Relaxed surfaces of Ir3B (P63/mmc)

Miller indices refer to the conventional cell with roughly a = 2.8 Å, c = 15.0 Å. A slab's termination, or an adsorbate's site, needn't be the most stable one. Unless it was free, the lattice is the bulk crystal's, which may come from another functional.

A (0001) slab with N added as an adsorbate (B14Ir42N), relaxed in r2SCAN with the first 28 atoms held:
57
Lattice="-1.3855 7.1995 0 -6.9277 2.3998 0 0 0 26.981" pbc="T T F"
Ir -1.386 0.8 5.866
Ir -5.542 3.2 5.866
Ir -2.771 3.2 5.866
Ir -6.928 5.6 5.866
Ir -4.157 5.6 5.866
Ir -1.386 5.6 5.866
Ir -5.542 7.999 5.866
B -2.771 1.6 7.293
B -6.928 4 7.293
B -4.157 4 7.293
B -1.386 4 7.293
B -5.542 6.4 7.293
B -2.771 6.4 7.293
B -6.928 8.799 7.293
Ir -1.386 0.8 8.839
Ir -5.542 3.2 8.839
Ir -2.771 3.2 8.839
Ir -6.928 5.6 8.839
Ir -4.157 5.6 8.839
Ir -1.386 5.6 8.839
Ir -5.542 7.999 8.839
Ir 0 0 11.097
Ir -4.157 2.4 11.097
Ir -1.386 2.4 11.097
Ir -5.542 4.8 11.097
Ir -2.771 4.8 11.097
Ir -6.928 7.2 11.097
Ir -4.157 7.2 11.097
Ir -2.765 1.597 13.388
Ir -6.933 3.996 13.389
Ir -4.156 4 13.383
Ir -1.386 4.004 13.391
Ir -5.545 6.398 13.391
Ir -2.772 6.407 13.388
Ir -6.924 8.799 13.391
B -5.548 3.2 14.846
B -2.769 3.193 14.846
B -4.152 5.603 14.846
B -1.385 0.799 14.872
B -6.926 5.588 14.852
B -1.395 5.604 14.852
B -5.532 8.005 14.852
Ir -2.777 1.607 16.294
Ir -6.917 4.001 16.294
Ir -4.156 3.999 16.26
Ir -1.384 3.985 16.28
Ir -5.53 6.406 16.281
Ir -2.774 6.389 16.294
Ir -6.939 8.804 16.281
Ir -6.927 7.197 18.536
Ir -4.241 2.458 18.558
Ir -1.36 2.557 18.646
Ir -2.78 4.696 18.559
Ir -5.449 4.842 18.559
Ir -4.306 7.14 18.648
Ir -8.188 9.497 18.647
N -1.385 0.799 19.337

A (0001) slab with N added as an adsorbate (B14Ir42N), relaxed in r2SCAN with the first 28 atoms held:
57
Lattice="-1.3855 7.1995 0 -6.9277 2.3998 0 0 0 26.981" pbc="T T F"
Ir -1.386 0.8 5.866
Ir -5.542 3.2 5.866
Ir -2.771 3.2 5.866
Ir -6.928 5.6 5.866
Ir -4.157 5.6 5.866
Ir -1.386 5.6 5.866
Ir -5.542 7.999 5.866
B -2.771 1.6 7.293
B -6.928 4 7.293
B -4.157 4 7.293
B -1.386 4 7.293
B -5.542 6.4 7.293
B -2.771 6.4 7.293
B -6.928 8.799 7.293
Ir -1.386 0.8 8.839
Ir -5.542 3.2 8.839
Ir -2.771 3.2 8.839
Ir -6.928 5.6 8.839
Ir -4.157 5.6 8.839
Ir -1.386 5.6 8.839
Ir -5.542 7.999 8.839
Ir 0 0 11.097
Ir -4.157 2.4 11.097
Ir -1.386 2.4 11.097
Ir -5.542 4.8 11.097
Ir -2.771 4.8 11.097
Ir -6.928 7.2 11.097
Ir -4.157 7.2 11.097
Ir -2.771 1.6 13.381
Ir -6.931 3.999 13.389
Ir -4.155 3.997 13.389
Ir -1.383 3.998 13.384
Ir -5.541 6.403 13.389
Ir -2.774 6.398 13.384
Ir -6.927 8.802 13.384
B -5.532 3.207 14.85
B -6.926 5.587 14.85
B -4.168 5.605 14.85
B -1.386 5.6 14.842
B -1.391 0.805 14.858
B -2.773 3.193 14.858
B -5.535 8.001 14.858
Ir -2.771 1.6 16.287
Ir -6.922 3.982 16.297
Ir -4.144 4.013 16.297
Ir -1.385 4 16.272
Ir -5.56 6.404 16.297
Ir -2.771 6.399 16.272
Ir -6.929 8.8 16.272
Ir -1.306 2.421 18.633
Ir -4.215 2.458 18.633
Ir -5.542 4.8 18.583
Ir -2.772 4.884 18.551
Ir -4.178 7.12 18.633
Ir -7 7.157 18.551
Ir -8.24 9.558 18.551
N -2.771 1.6 19.579

A (0001) slab with O added as an adsorbate (B14Ir42O), relaxed in r2SCAN with the first 28 atoms held:
57
Lattice="-1.3855 7.1995 0 -6.9277 2.3998 0 0 0 26.981" pbc="T T F"
Ir -1.386 0.8 5.866
Ir -5.542 3.2 5.866
Ir -2.771 3.2 5.866
Ir -6.928 5.6 5.866
Ir -4.157 5.6 5.866
Ir -1.386 5.6 5.866
Ir -5.542 7.999 5.866
B -2.771 1.6 7.293
B -6.928 4 7.293
B -4.157 4 7.293
B -1.386 4 7.293
B -5.542 6.4 7.293
B -2.771 6.4 7.293
B -6.928 8.799 7.293
Ir -1.386 0.8 8.839
Ir -5.542 3.2 8.839
Ir -2.771 3.2 8.839
Ir -6.928 5.6 8.839
Ir -4.157 5.6 8.839
Ir -1.386 5.6 8.839
Ir -5.542 7.999 8.839
Ir 0 0 11.097
Ir -4.157 2.4 11.097
Ir -1.386 2.4 11.097
Ir -5.542 4.8 11.097
Ir -2.771 4.8 11.097
Ir -6.928 7.2 11.097
Ir -4.157 7.2 11.097
Ir -2.768 1.599 13.386
Ir -6.93 3.997 13.386
Ir -4.157 4 13.381
Ir -1.385 4.003 13.39
Ir -5.545 6.398 13.39
Ir -2.772 6.403 13.386
Ir -6.925 8.797 13.39
B -5.547 3.201 14.848
B -2.77 3.195 14.848
B -4.153 5.603 14.848
B -1.386 0.8 14.859
B -6.926 5.589 14.851
B -1.396 5.603 14.851
B -5.534 8.006 14.851
Ir -2.768 1.604 16.29
Ir -6.926 3.995 16.29
Ir -4.157 4 16.267
Ir -1.385 3.985 16.283
Ir -5.529 6.408 16.283
Ir -2.776 6.401 16.29
Ir -6.941 8.806 16.283
Ir -6.928 7.2 18.537
Ir -4.257 2.448 18.552
Ir -1.367 2.497 18.633
Ir -2.763 4.689 18.552
Ir -5.45 4.862 18.552
Ir -4.25 7.167 18.633
Ir -8.238 9.535 18.633
O -1.386 0.8 19.692

A (0001) slab with O added as an adsorbate (B14Ir42O), relaxed in r2SCAN with the first 28 atoms held:
57
Lattice="-1.3855 7.1995 0 -6.9277 2.3998 0 0 0 26.981" pbc="T T F"
Ir -1.386 0.8 5.866
Ir -5.542 3.2 5.866
Ir -2.771 3.2 5.866
Ir -6.928 5.6 5.866
Ir -4.157 5.6 5.866
Ir -1.386 5.6 5.866
Ir -5.542 7.999 5.866
B -2.771 1.6 7.293
B -6.928 4 7.293
B -4.157 4 7.293
B -1.386 4 7.293
B -5.542 6.4 7.293
B -2.771 6.4 7.293
B -6.928 8.799 7.293
Ir -1.386 0.8 8.839
Ir -5.542 3.2 8.839
Ir -2.771 3.2 8.839
Ir -6.928 5.6 8.839
Ir -4.157 5.6 8.839
Ir -1.386 5.6 8.839
Ir -5.542 7.999 8.839
Ir 0 0 11.097
Ir -4.157 2.4 11.097
Ir -1.386 2.4 11.097
Ir -5.542 4.8 11.097
Ir -2.771 4.8 11.097
Ir -6.928 7.2 11.097
Ir -4.157 7.2 11.097
Ir -2.771 1.6 13.386
Ir -6.931 3.998 13.387
Ir -4.153 3.998 13.387
Ir -1.385 3.998 13.382
Ir -5.542 6.403 13.387
Ir -2.773 6.4 13.382
Ir -6.926 8.8 13.382
B -5.533 3.204 14.847
B -6.928 5.59 14.847
B -4.165 5.605 14.847
B -1.386 5.6 14.843
B -1.394 0.803 14.862
B -2.77 3.19 14.862
B -5.535 8.005 14.862
Ir -2.771 1.6 16.296
Ir -6.918 3.983 16.288
Ir -4.147 4.016 16.288
Ir -1.379 4.006 16.277
Ir -5.561 6.4 16.288
Ir -2.769 6.39 16.277
Ir -6.937 8.802 16.277
Ir -2.786 4.894 18.547
Ir -7.002 7.14 18.547
Ir -8.225 9.565 18.547
Ir -5.542 4.8 18.561
Ir -1.311 2.422 18.655
Ir -4.214 2.453 18.655
Ir -4.174 7.123 18.655
O -2.771 1.6 19.745
